Relaxed structures: Si0.15625Ge0.84375/Si0.28125Ge0.71875 on Si0.625Ge0.375(001)

Each layer is strained to the substrate's lattice, and an alloy is one quasirandom cell.

Bulk Si0.15625Ge0.84375, strained in its (001) plane (27 Ge and 5 Si atoms), relaxed in r2SCAN+rVV10:
32
Lattice="7.798 0 0 0 7.798 0 0 0 11.3683" pbc="T T T"
Ge 3.903 0.004 0.718
Si 7.793 0.008 0.724
Ge 3.904 3.895 0.718
Ge 7.792 3.891 0.722
Ge 1.921 0.006 2.122
Ge 5.876 0.032 2.145
Ge 1.948 3.894 2.144
Ge 5.849 3.867 2.169
Ge 1.964 1.945 3.582
Si 5.836 1.944 3.581
Ge 1.936 5.853 3.559
Ge 5.862 5.853 3.558
Si 3.925 1.945 4.945
Ge 7.771 1.949 4.996
Ge -0.001 5.849 5.021
Ge 3.899 5.853 4.967
Ge 3.904 0.032 6.365
Si 7.795 0.005 6.388
Ge 3.904 3.868 6.365
Si 7.795 3.893 6.389
Ge 1.927 0.008 7.78
Ge 5.872 0.004 7.786
Ge 1.923 3.891 7.786
Ge 5.876 3.895 7.792
Ge 1.938 1.946 9.229
Ge 5.86 1.945 9.229
Ge 1.941 5.852 9.224
Ge 5.857 5.852 9.224
Ge 3.899 1.949 10.646
Ge 0 1.922 10.68
Ge 3.903 5.849 10.651
Ge 7.794 5.876 10.687

Bulk Si0.28125Ge0.71875, strained in its (001) plane (23 Ge and 9 Si atoms), relaxed in r2SCAN+rVV10:
32
Lattice="7.798 0 0 0 7.798 0 0 0 11.2656" pbc="T T T"
Ge 0.009 3.922 0.682
Si 3.889 3.926 0.689
Si 0.005 7.775 0.732
Ge 3.895 7.771 0.738
Si 1.922 0.012 2.107
Ge 1.971 3.884 2.108
Ge 5.826 3.912 2.084
Si 5.876 7.786 2.086
Si 1.948 1.924 3.476
Ge 5.849 1.919 3.48
Ge 1.923 5.875 3.51
Ge 5.876 5.88 3.515
Ge 0.029 1.941 4.894
Ge 3.869 1.933 4.893
Si 0.005 5.857 4.917
Ge 3.896 5.864 4.917
Ge 0.004 3.925 6.301
Ge 3.895 3.898 6.325
Ge 0.03 7.771 6.337
Ge 3.868 0 6.36
Ge 1.941 3.912 7.757
Ge 5.857 3.908 7.751
Si 1.949 7.785 7.757
Ge 5.849 7.789 7.751
Ge 1.945 1.919 9.142
Ge 5.853 1.946 9.165
Ge 1.949 5.88 9.194
Ge 5.848 5.853 9.217
Ge 0.004 1.911 10.59
Ge 3.894 1.964 10.589
Si 3.89 5.837 10.594
Si 0.009 5.884 10.594

A superlattice of the two layers (73 Ge and 23 Si atoms), relaxed in r2SCAN:
96
Lattice="7.798 0 0 0 7.798 0 0 0 33.9508" pbc="T T T"
Ge 3.9 0.014 0.731
Ge 3.9 3.884 0.698
Ge 7.795 3.905 0.683
Si 7.794 7.793 0.691
Ge 1.91 0.005 2.115
Ge 5.886 0.039 2.132
Ge 1.943 3.893 2.125
Ge 5.854 3.859 2.142
Ge 5.864 5.85 3.535
Ge 1.933 5.85 3.547
Ge 1.956 1.947 3.57
Si 5.843 1.947 3.571
Si 3.924 1.946 4.929
Ge 7.771 1.951 4.994
Ge 7.794 5.846 5.009
Ge 3.902 5.852 4.951
Ge 3.904 0.032 6.354
Si 7.794 0.003 6.381
Ge 3.904 3.867 6.355
Si 7.794 3.896 6.382
Ge 1.927 0.008 7.774
Ge 5.872 0.004 7.781
Ge 1.922 3.892 7.78
Ge 5.877 3.895 7.786
Ge 1.936 1.947 9.226
Ge 5.862 1.947 9.226
Ge 1.94 5.851 9.22
Ge 5.858 5.852 9.22
Ge 3.9 1.954 10.64
Ge 3.903 5.845 10.646
Ge 7.797 1.922 10.684
Ge 7.794 5.877 10.689
Ge 3.904 0.004 12.071
Si 7.792 0.009 12.1
Ge 3.904 3.897 12.09
Ge 7.792 3.892 12.1
Ge 1.935 0.008 13.485
Ge 5.862 0.031 13.51
Ge 1.95 3.894 13.523
Ge 5.847 3.87 13.551
Ge 1.947 5.862 14.931
Ge 5.852 5.862 14.941
Ge 1.977 1.938 14.956
Si 5.823 1.937 14.952
Ge 7.769 1.912 16.34
Si 3.927 1.958 16.346
Ge 3.894 5.839 16.37
Ge 0.006 5.888 16.378
Si 3.903 3.868 17.721
Ge 7.797 3.887 17.746
Si 0.001 0.015 17.791
Ge 3.901 0.033 17.779
Si 5.874 0.003 19.139
Ge 1.981 3.861 19.144
Ge 5.819 3.897 19.143
Si 1.926 0.034 19.151
Si 1.95 1.923 20.542
Ge 1.929 5.873 20.532
Ge 5.848 1.917 20.551
Ge 5.871 5.882 20.556
Ge 0.032 1.941 21.957
Ge 3.868 1.931 21.959
Si 0.009 5.856 21.951
Ge 3.892 5.864 21.963
Ge 0.005 3.932 23.353
Ge 3.894 3.902 23.381
Ge 0.033 7.764 23.39
Ge 3.866 7.792 23.418
Ge 1.94 3.915 24.813
Ge 5.858 3.912 24.808
Si 1.948 7.781 24.815
Ge 5.849 7.784 24.809
Ge 1.945 1.918 26.197
Ge 5.853 1.946 26.224
Ge 1.949 5.88 26.254
Ge 5.848 5.852 26.281
Ge 0.007 1.91 27.65
Ge 3.892 1.966 27.652
Si 3.888 5.835 27.656
Si 0.01 5.884 27.653
Ge 0.013 3.924 29.006
Si 3.885 3.929 29.023
Si 0.006 7.771 29.058
Ge 3.893 7.767 29.066
Si 1.92 0.007 30.437
Ge 1.966 3.891 30.448
Ge 5.831 3.916 30.406
Si 5.877 7.783 30.408
Si 1.944 1.918 31.8
Ge 5.851 1.92 31.792
Ge 5.883 5.88 31.844
Ge 1.916 5.882 31.864
Ge 0.024 1.919 33.218
Ge 3.872 1.932 33.202
Ge 3.907 5.864 33.255
Si 7.79 5.877 33.282
